Relaxed surfaces of BaCuAgSe2 (Pnma)

Miller indices refer to the conventional cell with roughly a = 9.9 Å, b = 4.3 Å, c = 11.1 Å. A slab's termination, or an adsorbate's site, needn't be the most stable one. Unless it was free, the lattice is the bulk crystal's, which may come from another functional.

A (410) slab (16 Ag, 16 Ba, 16 Cu and 32 Se atoms), relaxed in r2SCAN with the first 40 atoms held:
80
Lattice="11.1811 0 0 0 19.7884 0 0 0 23.5044" pbc="T T F"
Se 2.139 3.481 10.055
Ba 9.146 8.43 10.053
Se 3.451 13.375 10.055
Ba 7.626 18.324 10.053
Se 5.208 0.807 10.399
Se 0.383 10.701 10.399
Ag 0.519 5.669 10.545
Ag 5.071 15.563 10.545
Cu 4.504 3.147 10.628
Cu 1.087 13.041 10.628
Cu 6.677 5.565 10.724
Cu 10.094 15.459 10.724
Ag 10.662 3.043 10.807
Ag 6.11 12.937 10.807
Se 5.973 7.905 10.952
Se 10.798 17.799 10.952
Ba 2.035 0.282 11.299
Se 9.042 5.231 11.297
Ba 3.555 10.176 11.299
Se 7.73 15.125 11.297
Ba 7.626 2.228 12.205
Se 2.139 7.173 12.207
Ba 9.146 12.122 12.205
Se 3.451 17.068 12.207
Se 5.208 4.499 12.552
Se 0.383 14.393 12.552
Ag 0.519 9.361 12.697
Ag 5.071 19.256 12.697
Cu 4.504 6.839 12.781
Cu 1.087 16.733 12.781
Cu 6.677 9.257 12.876
Cu 10.094 19.151 12.876
Ag 10.662 6.735 12.96
Ag 6.11 16.629 12.96
Se 10.798 1.703 13.105
Se 5.973 11.597 13.105
Se 9.042 8.923 13.449
Se 7.73 18.817 13.449
Ba 2.035 3.974 13.452
Ba 3.555 13.869 13.452
Se 3.43 9.245 7.699
Se 2.161 19.139 7.699
Ba 9.202 4.527 8.131
Ba 7.569 14.422 8.131
Ag 2.012 1.745 8.281
Se 0.201 7.009 8.256
Ag 3.579 11.639 8.281
Se 5.389 16.903 8.256
Se 6.101 4.505 8.577
Se 10.671 14.4 8.577
Cu 1.293 9.081 8.802
Ag 5.771 9.822 8.761
Cu 4.298 18.975 8.802
Ag 11.001 19.716 8.761
Se 8.984 1.536 9.172
Cu 6.615 2.319 9.17
Ba 3.565 6.369 9.188
Se 7.788 11.43 9.172
Cu 10.157 12.214 9.17
Ba 2.026 16.263 9.188
Cu 1.024 0.19 14.334
Se 3.393 0.974 14.333
Ba 7.617 6.035 14.316
Cu 4.566 10.085 14.334
Se 2.197 10.868 14.333
Ba 9.155 15.929 14.316
Ag 5.41 2.582 14.744
Cu 9.888 3.323 14.703
Ag 0.18 12.476 14.744
Cu 6.883 13.217 14.703
Se 5.08 7.899 14.927
Se 0.51 17.793 14.927
Ag 7.602 0.765 15.223
Se 10.98 5.395 15.249
Ag 9.169 10.659 15.223
Se 5.792 15.29 15.249
Ba 1.979 7.877 15.373
Ba 3.612 17.771 15.373
Se 7.751 3.159 15.805
Se 9.02 13.053 15.805

A (410) slab with CO added as an adsorbate (16 Ag, 16 Ba, 1 C, 16 Cu, 1 O and 32 Se atoms), relaxed in r2SCAN with the first 40 atoms held:
82
Lattice="11.1811 0 0 0 19.7884 0 0 0 23.5044" pbc="T T F"
Se 3.43 9.245 6.449
Se 2.161 19.139 6.449
Ba 9.202 4.527 6.881
Ba 7.569 14.422 6.881
Ag 2.012 1.745 7.031
Se 0.201 7.009 7.006
Ag 3.579 11.639 7.031
Se 5.389 16.903 7.006
Se 6.101 4.505 7.327
Se 10.671 14.4 7.327
Ag 5.771 9.822 7.511
Ag 11.001 19.716 7.511
Cu 1.293 9.081 7.552
Cu 4.298 18.975 7.552
Se 8.984 1.536 7.922
Cu 6.615 2.319 7.92
Ba 3.565 6.369 7.938
Se 7.788 11.43 7.922
Cu 10.157 12.214 7.92
Ba 2.026 16.263 7.938
Se 2.139 3.481 8.805
Ba 9.146 8.43 8.803
Se 3.451 13.375 8.805
Ba 7.626 18.324 8.803
Se 5.208 0.807 9.149
Se 0.383 10.701 9.149
Ag 0.519 5.669 9.295
Ag 5.071 15.563 9.295
Cu 4.504 3.147 9.378
Cu 1.087 13.041 9.378
Cu 6.677 5.565 9.474
Cu 10.094 15.459 9.474
Ag 10.662 3.043 9.557
Ag 6.11 12.937 9.557
Se 5.973 7.905 9.702
Se 10.798 17.799 9.702
Ba 2.035 0.282 10.049
Se 9.042 5.231 10.047
Ba 3.555 10.176 10.049
Se 7.73 15.125 10.047
Ba 7.71 2.295 10.935
Se 2.175 7.202 10.921
Ba 9.062 12.189 10.937
Se 3.42 17.088 10.914
Se 0.372 14.347 11.348
Se 5.232 4.45 11.353
Cu 4.551 6.863 11.617
Cu 1.042 16.766 11.584
Ag 0.343 9.611 11.669
Ag 5.282 19.521 11.674
Ag 10.784 6.701 11.8
Cu 6.424 9.063 11.808
Ag 6.002 16.608 11.791
Se 10.815 1.673 11.886
Se 5.983 11.594 11.949
Cu 10.443 18.987 11.857
Ba 2.074 3.924 12.114
Se 8.974 8.786 12.107
Ba 3.538 13.804 12.135
Se 7.815 18.68 12.091
Se 3.364 0.972 13.098
Ba 7.674 5.943 13.124
Ba 9.114 15.849 13.118
Cu 4.533 10.099 13.151
Se 2.215 10.848 13.157
Ag 0.163 12.463 13.437
Ag 5.44 2.496 13.464
Cu 9.94 3.272 13.496
Cu 6.855 13.211 13.539
Cu 0.849 0.454 13.704
Se 5.163 7.911 13.742
Se 0.446 17.825 13.701
Ag 7.6 0.643 13.839
Ag 9.227 10.56 13.837
Se 11.049 5.322 14.039
Se 5.728 15.253 14.044
Ba 2.033 7.814 14.098
Ba 3.575 17.727 14.062
Se 7.79 3.013 14.553
Se 9.005 12.925 14.567
C 0.623 1.203 15.354
O 0.553 1.563 16.431

A (410) slab with CO added as an adsorbate (16 Ag, 16 Ba, 1 C, 16 Cu, 1 O and 32 Se atoms), relaxed in r2SCAN with the first 40 atoms held:
82
Lattice="11.1811 0 0 0 19.7884 0 0 0 23.5044" pbc="T T F"
Se 3.43 9.245 6.449
Se 2.161 19.139 6.449
Ba 9.202 4.527 6.881
Ba 7.569 14.422 6.881
Ag 2.012 1.745 7.031
Se 0.201 7.009 7.006
Ag 3.579 11.639 7.031
Se 5.389 16.903 7.006
Se 6.101 4.505 7.327
Se 10.671 14.4 7.327
Ag 5.771 9.822 7.511
Ag 11.001 19.716 7.511
Cu 1.293 9.081 7.552
Cu 4.298 18.975 7.552
Se 8.984 1.536 7.922
Cu 6.615 2.319 7.92
Ba 3.565 6.369 7.938
Se 7.788 11.43 7.922
Cu 10.157 12.214 7.92
Ba 2.026 16.263 7.938
Se 2.139 3.481 8.805
Ba 9.146 8.43 8.803
Se 3.451 13.375 8.805
Ba 7.626 18.324 8.803
Se 5.208 0.807 9.149
Se 0.383 10.701 9.149
Ag 0.519 5.669 9.295
Ag 5.071 15.563 9.295
Cu 4.504 3.147 9.378
Cu 1.087 13.041 9.378
Cu 6.677 5.565 9.474
Cu 10.094 15.459 9.474
Ag 10.662 3.043 9.557
Ag 6.11 12.937 9.557
Se 5.973 7.905 9.702
Se 10.798 17.799 9.702
Ba 2.035 0.282 10.049
Se 9.042 5.231 10.047
Ba 3.555 10.176 10.049
Se 7.73 15.125 10.047
Se 2.179 7.198 10.926
Ba 9.061 12.189 10.939
Se 3.415 17.099 10.923
Ba 7.72 2.298 10.951
Se 5.223 4.462 11.343
Se 0.373 14.353 11.349
Cu 4.564 6.879 11.623
Cu 1.041 16.772 11.623
Ag 0.342 9.617 11.676
Ag 5.244 19.514 11.672
Ag 10.786 6.717 11.784
Cu 6.425 9.045 11.817
Ag 5.986 16.607 11.796
Cu 10.349 18.98 11.797
Se 10.771 1.715 11.93
Se 5.981 11.592 11.949
Ba 2.06 3.925 12.117
Se 8.97 8.788 12.105
Ba 3.539 13.805 12.138
Se 7.797 18.691 12.101
Cu 1.039 0.233 13.149
Ba 7.718 5.911 13.144
Ba 9.101 15.849 13.122
Se 3.36 0.963 13.151
Cu 4.541 10.087 13.155
Se 2.223 10.846 13.158
Ag 5.393 2.588 13.413
Ag 0.167 12.46 13.434
Cu 6.854 13.206 13.54
Se 0.417 17.827 13.742
Ag 7.5 0.659 13.84
Se 5.18 7.901 13.754
Ag 9.229 10.558 13.837
Se 11.019 5.346 14.025
Se 5.729 15.252 14.047
Cu 10.187 3.001 14.053
Ba 2.041 7.814 14.103
Ba 3.544 17.719 14.102
Se 7.699 3.012 14.602
Se 9.008 12.924 14.565
C 10.853 2.154 15.534
O 0.005 1.723 16.535

A (410) slab with CO added as an adsorbate (16 Ag, 16 Ba, 1 C, 16 Cu, 1 O and 32 Se atoms), relaxed in r2SCAN with the first 40 atoms held:
82
Lattice="11.1811 0 0 0 19.7884 0 0 0 23.5044" pbc="T T F"
Se 3.43 9.245 6.449
Se 2.161 19.139 6.449
Ba 9.202 4.527 6.881
Ba 7.569 14.422 6.881
Ag 2.012 1.745 7.031
Se 0.201 7.009 7.006
Ag 3.579 11.639 7.031
Se 5.389 16.903 7.006
Se 6.101 4.505 7.327
Se 10.671 14.4 7.327
Ag 5.771 9.822 7.511
Ag 11.001 19.716 7.511
Cu 1.293 9.081 7.552
Cu 4.298 18.975 7.552
Se 8.984 1.536 7.922
Cu 6.615 2.319 7.92
Ba 3.565 6.369 7.938
Se 7.788 11.43 7.922
Cu 10.157 12.214 7.92
Ba 2.026 16.263 7.938
Se 2.139 3.481 8.805
Ba 9.146 8.43 8.803
Se 3.451 13.375 8.805
Ba 7.626 18.324 8.803
Se 5.208 0.807 9.149
Se 0.383 10.701 9.149
Ag 0.519 5.669 9.295
Ag 5.071 15.563 9.295
Cu 4.504 3.147 9.378
Cu 1.087 13.041 9.378
Cu 6.677 5.565 9.474
Cu 10.094 15.459 9.474
Ag 10.662 3.043 9.557
Ag 6.11 12.937 9.557
Se 5.973 7.905 9.702
Se 10.798 17.799 9.702
Ba 2.035 0.282 10.049
Se 9.042 5.231 10.047
Ba 3.555 10.176 10.049
Se 7.73 15.125 10.047
Se 2.164 7.211 10.925
Ba 9.066 12.196 10.937
Se 3.425 17.106 10.925
Ba 7.736 2.224 11
Se 5.208 4.481 11.328
Se 0.379 14.363 11.342
Cu 4.54 6.904 11.623
Cu 1.047 16.783 11.617
Ag 0.336 9.616 11.67
Ag 5.213 19.521 11.681
Ag 10.767 6.71 11.791
Cu 6.416 9.063 11.811
Ag 6.019 16.667 11.778
Cu 10.36 18.969 11.802
Se 10.834 1.688 11.929
Se 5.982 11.599 11.95
Ba 2.058 3.931 12.124
Se 8.963 8.797 12.115
Ba 3.546 13.817 12.13
Se 7.81 18.795 12.08
Ba 7.663 5.931 13.121
Ba 9.089 15.883 13.095
Cu 1.062 0.193 13.165
Se 3.366 0.956 13.201
Cu 4.531 10.103 13.152
Se 2.215 10.862 13.15
Ag 5.374 2.62 13.343
Ag 0.168 12.48 13.431
Cu 9.977 3.323 13.474
Cu 6.864 13.223 13.525
Se 5.158 7.917 13.756
Ag 9.226 10.578 13.838
Se 0.428 17.803 13.752
Se 5.751 15.277 14.02
Ag 7.063 0.409 14.132
Se 11.03 5.358 14.051
Ba 2.024 7.833 14.098
Ba 3.556 17.699 14.113
Se 7.784 2.909 14.351
Se 9.012 12.95 14.555
C 6.176 19.663 15.943
O 5.604 19.779 16.917

A (410) slab (16 Ag, 16 Ba, 16 Cu and 32 Se atoms), relaxed in r2SCAN with the first 40 atoms held:
80
Lattice="11.1811 0 0 0 19.7884 0 0 0 23.5044" pbc="T T F"
Se 3.43 9.245 6.449
Se 2.161 19.139 6.449
Ba 9.202 4.527 6.881
Ba 7.569 14.422 6.881
Ag 2.012 1.745 7.031
Se 0.201 7.009 7.006
Ag 3.579 11.639 7.031
Se 5.389 16.903 7.006
Se 6.101 4.505 7.327
Se 10.671 14.4 7.327
Ag 5.771 9.822 7.511
Ag 11.001 19.716 7.511
Cu 1.293 9.081 7.552
Cu 4.298 18.975 7.552
Se 8.984 1.536 7.922
Cu 6.615 2.319 7.92
Ba 3.565 6.369 7.938
Se 7.788 11.43 7.922
Cu 10.157 12.214 7.92
Ba 2.026 16.263 7.938
Se 2.139 3.481 8.805
Ba 9.146 8.43 8.803
Se 3.451 13.375 8.805
Ba 7.626 18.324 8.803
Se 5.208 0.807 9.149
Se 0.383 10.701 9.149
Ag 0.519 5.669 9.295
Ag 5.071 15.563 9.295
Cu 4.504 3.147 9.378
Cu 1.087 13.041 9.378
Cu 6.677 5.565 9.474
Cu 10.094 15.459 9.474
Ag 10.662 3.043 9.557
Ag 6.11 12.937 9.557
Se 5.973 7.905 9.702
Se 10.798 17.799 9.702
Ba 2.035 0.282 10.049
Se 9.042 5.231 10.047
Ba 3.555 10.176 10.049
Se 7.73 15.125 10.047
Ba 7.711 2.295 10.939
Se 2.169 7.208 10.921
Ba 9.062 12.189 10.938
Se 3.419 17.099 10.921
Se 5.217 4.463 11.344
Se 0.373 14.355 11.346
Cu 4.541 6.874 11.622
Cu 1.048 16.767 11.625
Ag 0.342 9.614 11.668
Ag 5.246 19.514 11.676
Ag 10.776 6.713 11.794
Cu 6.415 9.07 11.808
Ag 5.995 16.616 11.791
Cu 10.362 18.954 11.808
Se 5.981 11.6 11.949
Se 10.79 1.706 11.95
Ba 2.051 3.919 12.137
Se 8.968 8.8 12.101
Ba 3.539 13.811 12.139
Se 7.806 18.696 12.101
Ba 7.665 5.958 13.122
Ba 9.101 15.849 13.124
Cu 1.053 0.211 13.159
Se 3.372 0.97 13.153
Cu 4.525 10.11 13.15
Se 2.209 10.86 13.157
Ag 5.424 2.578 13.435
Ag 0.16 12.478 13.436
Cu 9.91 3.323 13.54
Cu 6.857 13.211 13.542
Se 5.157 7.922 13.745
Ag 7.53 0.67 13.839
Ag 9.23 10.563 13.839
Se 0.432 17.809 13.751
Se 11.037 5.364 14.049
Se 5.735 15.257 14.044
Ba 2.026 7.829 14.101
Ba 3.565 17.724 14.101
Se 7.761 3.036 14.569
Se 9.005 12.926 14.575

A (410) slab (16 Ag, 16 Ba, 16 Cu and 32 Se atoms), relaxed in HSE06+D4 with the first 40 atoms held:
80
Lattice="11.1811 0 0 0 19.7884 0 0 0 23.5044" pbc="T T F"
Se 3.43 9.245 6.449
Se 2.161 19.139 6.449
Ba 9.202 4.527 6.881
Ba 7.569 14.422 6.881
Ag 2.012 1.745 7.031
Se 0.201 7.009 7.006
Ag 3.579 11.639 7.031
Se 5.389 16.903 7.006
Se 6.101 4.505 7.327
Se 10.671 14.4 7.327
Ag 5.771 9.822 7.511
Ag 11.001 19.716 7.511
Cu 1.293 9.081 7.552
Cu 4.298 18.975 7.552
Se 8.984 1.536 7.922
Cu 6.615 2.319 7.92
Ba 3.565 6.369 7.938
Se 7.788 11.43 7.922
Cu 10.157 12.214 7.92
Ba 2.026 16.263 7.938
Se 2.139 3.481 8.805
Ba 9.146 8.43 8.803
Se 3.451 13.375 8.805
Ba 7.626 18.324 8.803
Se 5.208 0.807 9.149
Se 0.383 10.701 9.149
Ag 0.519 5.669 9.295
Ag 5.071 15.563 9.295
Cu 4.504 3.147 9.378
Cu 1.087 13.041 9.378
Cu 6.677 5.565 9.474
Cu 10.094 15.459 9.474
Ag 10.662 3.043 9.557
Ag 6.11 12.937 9.557
Se 5.973 7.905 9.702
Se 10.798 17.799 9.702
Ba 2.035 0.282 10.049
Se 9.042 5.231 10.047
Ba 3.555 10.176 10.049
Se 7.73 15.125 10.047
Ba 7.705 2.293 10.915
Se 2.129 7.228 10.867
Ba 9.066 12.187 10.915
Se 3.462 17.122 10.867
Se 5.214 4.456 11.344
Se 0.376 14.35 11.344
Cu 4.505 6.859 11.549
Cu 1.086 16.753 11.549
Ag 0.378 9.558 11.561
Ag 5.213 19.452 11.561
Ag 10.745 6.666 11.783
Cu 6.492 9.139 11.757
Ag 6.026 16.56 11.783
Cu 10.28 19.033 11.757
Se 10.801 1.716 11.882
Se 5.971 11.61 11.882
Ba 2.072 3.91 12.09
Se 9.017 8.798 12.065
Ba 3.518 13.804 12.09
Se 7.754 18.693 12.065
Cu 1.072 0.253 13.144
Se 3.41 0.961 13.075
Ba 7.638 5.99 13.064
Cu 4.518 10.147 13.144
Se 2.181 10.855 13.075
Ba 9.134 15.884 13.064
Ag 5.414 2.601 13.389
Ag 0.176 12.495 13.389
Cu 9.955 3.354 13.463
Cu 6.817 13.248 13.463
Se 5.163 7.937 13.669
Se 0.427 17.831 13.669
Ag 7.648 0.662 13.822
Ag 9.123 10.556 13.822
Se 11.119 5.372 14.018
Ba 2.059 7.825 14.021
Se 5.653 15.266 14.018
Ba 3.531 17.72 14.021
Se 7.763 3.061 14.452
Se 9.008 12.955 14.452

A (410) slab with CO added as an adsorbate (16 Ag, 16 Ba, 1 C, 16 Cu, 1 O and 32 Se atoms), relaxed in HSE06+D4 with the first 40 atoms held:
82
Lattice="11.1811 0 0 0 19.7884 0 0 0 23.5044" pbc="T T F"
Se 3.43 9.245 6.449
Se 2.161 19.139 6.449
Ba 9.202 4.527 6.881
Ba 7.569 14.422 6.881
Ag 2.012 1.745 7.031
Se 0.201 7.009 7.006
Ag 3.579 11.639 7.031
Se 5.389 16.903 7.006
Se 6.101 4.505 7.327
Se 10.671 14.4 7.327
Ag 5.771 9.822 7.511
Ag 11.001 19.716 7.511
Cu 1.293 9.081 7.552
Cu 4.298 18.975 7.552
Se 8.984 1.536 7.922
Cu 6.615 2.319 7.92
Ba 3.565 6.369 7.938
Se 7.788 11.43 7.922
Cu 10.157 12.214 7.92
Ba 2.026 16.263 7.938
Se 2.139 3.481 8.805
Ba 9.146 8.43 8.803
Se 3.451 13.375 8.805
Ba 7.626 18.324 8.803
Se 5.208 0.807 9.149
Se 0.383 10.701 9.149
Ag 0.519 5.669 9.295
Ag 5.071 15.563 9.295
Cu 4.504 3.147 9.378
Cu 1.087 13.041 9.378
Cu 6.677 5.565 9.474
Cu 10.094 15.459 9.474
Ag 10.662 3.043 9.557
Ag 6.11 12.937 9.557
Se 5.973 7.905 9.702
Se 10.798 17.799 9.702
Ba 2.035 0.282 10.049
Se 9.042 5.231 10.047
Ba 3.555 10.176 10.049
Se 7.73 15.125 10.047
Ba 7.705 2.286 10.918
Se 2.13 7.222 10.869
Ba 9.072 12.186 10.92
Se 3.47 17.116 10.861
Se 5.224 4.443 11.35
Se 0.381 14.343 11.346
Cu 4.511 6.852 11.545
Ag 0.384 9.533 11.549
Cu 1.093 16.758 11.522
Ag 5.231 19.434 11.551
Se 10.826 1.689 11.835
Ag 10.743 6.639 11.788
Cu 6.498 9.132 11.761
Ag 6.047 16.54 11.78
Cu 10.362 19.036 11.806
Se 5.972 11.603 11.883
Ba 2.093 3.911 12.072
Se 9.024 8.783 12.076
Ba 3.52 13.792 12.094
Se 7.767 18.679 12.059
Se 3.398 0.958 13.023
Ba 7.625 5.973 13.049
Cu 4.518 10.135 13.143
Se 2.178 10.839 13.073
Ba 9.159 15.877 13.055
Ag 5.415 2.535 13.416
Cu 9.97 3.325 13.413
Ag 0.185 12.482 13.403
Cu 6.816 13.239 13.467
Cu 0.913 0.463 13.62
Se 0.452 17.84 13.632
Se 5.16 7.925 13.67
Ag 7.663 0.637 13.821
Ag 9.127 10.549 13.824
Se 11.129 5.331 14.012
Ba 2.054 7.814 14.025
Se 5.653 15.258 14.015
Ba 3.554 17.717 13.991
Se 7.782 3.041 14.427
Se 9.012 12.95 14.446
C 0.646 1.23 15.3
O 0.553 1.592 16.364
